Relaxed surfaces of Ti6Al4Bi (P4/nmm)

Miller indices refer to the conventional cell with roughly a = 4.0 Å, c = 23.4 Å. A slab's termination, or an adsorbate's site, needn't be the most stable one. Unless it was free, the lattice is the bulk crystal's, which may come from another functional.

A (113) slab (64 Al, 16 Bi and 96 Ti atoms), relaxed in r2SCAN with the first 80 atoms held:
176
Lattice="5.666 0 0 0 50.1593 0 0 0 26.5922" pbc="T T F"
Al 0 17.948 11.246
Al 2.833 17.935 11.241
Al 0 43.015 11.241
Al 2.833 43.028 11.246
Al 0 1.424 11.317
Al 2.833 1.425 11.317
Al 0 26.505 11.317
Al 2.833 26.504 11.317
Bi 0 10.06 11.416
Bi 2.833 35.14 11.416
Ti 2.833 10.394 11.536
Ti 0 35.474 11.536
Ti 1.417 15.607 11.908
Ti 4.25 15.607 11.908
Ti 1.417 40.687 11.908
Ti 4.25 40.687 11.908
Ti 1.417 7.553 12.018
Ti 4.25 7.553 12.018
Ti 1.417 24.12 11.963
Ti 4.25 24.12 11.963
Ti 1.417 32.632 12.018
Ti 4.25 32.632 12.018
Ti 1.417 49.199 11.963
Ti 4.25 49.199 11.963
Ti 0 12.765 12.39
Ti 2.833 37.845 12.39
Bi 2.833 13.1 12.511
Bi 0 38.179 12.511
Al 0 21.734 12.61
Al 2.833 21.735 12.61
Al 0 46.815 12.61
Al 2.833 46.814 12.61
Al 0 5.224 12.685
Al 2.833 5.211 12.681
Al 0 30.291 12.681
Al 2.833 30.304 12.685
Ti 1.417 2.85 13.336
Ti 4.25 2.85 13.336
Ti 1.417 19.349 13.256
Ti 4.25 19.349 13.256
Ti 1.417 27.93 13.336
Ti 4.25 27.93 13.336
Ti 1.417 44.429 13.256
Ti 4.25 44.429 13.256
Al 0 16.975 13.907
Al 2.833 16.988 13.911
Al 0 42.068 13.911
Al 2.833 42.055 13.907
Al 0 0.465 13.982
Al 2.833 0.464 13.982
Al 0 25.544 13.982
Al 2.833 25.545 13.982
Bi 2.833 9.1 14.081
Bi 0 34.18 14.081
Ti 0 9.434 14.202
Ti 2.833 34.514 14.202
Ti 1.417 14.647 14.574
Ti 4.25 14.647 14.574
Ti 1.417 23.16 14.629
Ti 4.25 23.16 14.629
Ti 1.417 39.726 14.574
Ti 4.25 39.726 14.574
Ti 1.417 48.239 14.629
Ti 4.25 48.239 14.629
Ti 1.417 6.593 14.684
Ti 4.25 6.593 14.684
Ti 1.417 31.672 14.684
Ti 4.25 31.672 14.684
Ti 2.833 11.805 15.056
Ti 0 36.885 15.056
Bi 0 12.139 15.176
Bi 2.833 37.219 15.176
Al 0 4.251 15.346
Al 0 20.775 15.276
Al 2.833 20.774 15.275
Al 2.833 29.331 15.346
Al 0 45.854 15.275
Al 2.833 45.855 15.276
Al 2.833 4.264 15.351
Al 0 29.344 15.351
Al 2.833 7 7.468
Al 0 7.056 7.486
Al 0 32.08 7.468
Al 2.833 32.136 7.486
Ti 1.413 4.697 8.117
Ti 4.253 4.697 8.117
Ti 1.42 29.777 8.117
Ti 4.246 29.777 8.117
Bi 2.833 11.038 8.456
Bi 0 36.117 8.456
Al 0 2.25 8.624
Al 2.833 2.247 8.618
Al 0 27.326 8.618
Al 2.833 27.33 8.624
Ti 0 11.272 8.954
Ti 2.833 36.351 8.954
Ti 1.463 8.565 9.336
Ti 4.203 8.565 9.336
Ti 1.37 33.644 9.336
Ti 4.296 33.644 9.336
Ti 1.49 16.496 9.394
Ti 4.176 16.496 9.394
Ti 1.415 25.017 9.417
Ti 4.251 25.017 9.417
Ti 1.343 41.576 9.394
Ti 4.323 41.576 9.394
Ti 1.418 50.096 9.417
Ti 4.248 50.096 9.417
Bi 0 14.06 9.572
Bi 2.833 39.139 9.572
Ti 2.833 13.751 9.788
Ti 0 38.83 9.788
Al 0 22.577 9.937
Al 2.833 22.577 9.941
Al 0 47.656 9.941
Al 2.833 47.657 9.937
Al 0 6.186 10.027
Al 2.833 6.185 10.033
Al 0 31.265 10.033
Al 2.833 31.266 10.027
Ti 1.414 20.271 10.646
Ti 4.252 20.271 10.646
Ti 1.419 45.351 10.646
Ti 4.248 45.351 10.646
Ti 1.417 3.809 10.668
Ti 4.249 3.809 10.668
Ti 1.416 28.889 10.668
Ti 4.25 28.889 10.668
Ti 1.414 1.928 15.946
Ti 4.252 1.928 15.946
Ti 1.417 18.39 15.924
Ti 4.249 18.39 15.924
Ti 1.419 27.008 15.946
Ti 4.248 27.008 15.946
Ti 1.416 43.47 15.924
Ti 4.25 43.47 15.924
Al 0 16.013 16.565
Al 2.833 16.014 16.559
Al 0 41.094 16.559
Al 2.833 41.093 16.565
Al 0 24.702 16.651
Al 2.833 24.702 16.655
Al 0 49.782 16.655
Al 2.833 49.782 16.651
Ti 2.833 8.449 16.804
Ti 0 33.529 16.804
Bi 0 8.14 17.02
Bi 2.833 33.22 17.02
Ti 1.49 5.703 17.199
Ti 4.176 5.703 17.199
Ti 1.418 22.263 17.175
Ti 4.248 22.263 17.175
Ti 1.343 30.783 17.199
Ti 4.323 30.783 17.199
Ti 1.415 47.342 17.175
Ti 4.251 47.342 17.175
Ti 1.463 13.635 17.257
Ti 4.203 13.635 17.257
Ti 1.37 38.715 17.257
Ti 4.296 38.715 17.257
Ti 0 10.928 17.638
Ti 2.833 36.007 17.638
Al 0 19.95 17.968
Al 2.833 19.953 17.974
Al 0 45.033 17.974
Al 2.833 45.029 17.968
Bi 2.833 11.162 18.136
Bi 0 36.242 18.136
Ti 1.413 17.502 18.475
Ti 4.253 17.502 18.475
Ti 1.42 42.582 18.475
Ti 4.246 42.582 18.475
Al 0 15.144 19.106
Al 2.833 15.199 19.124
Al 2.833 40.223 19.106
Al 0 40.279 19.124
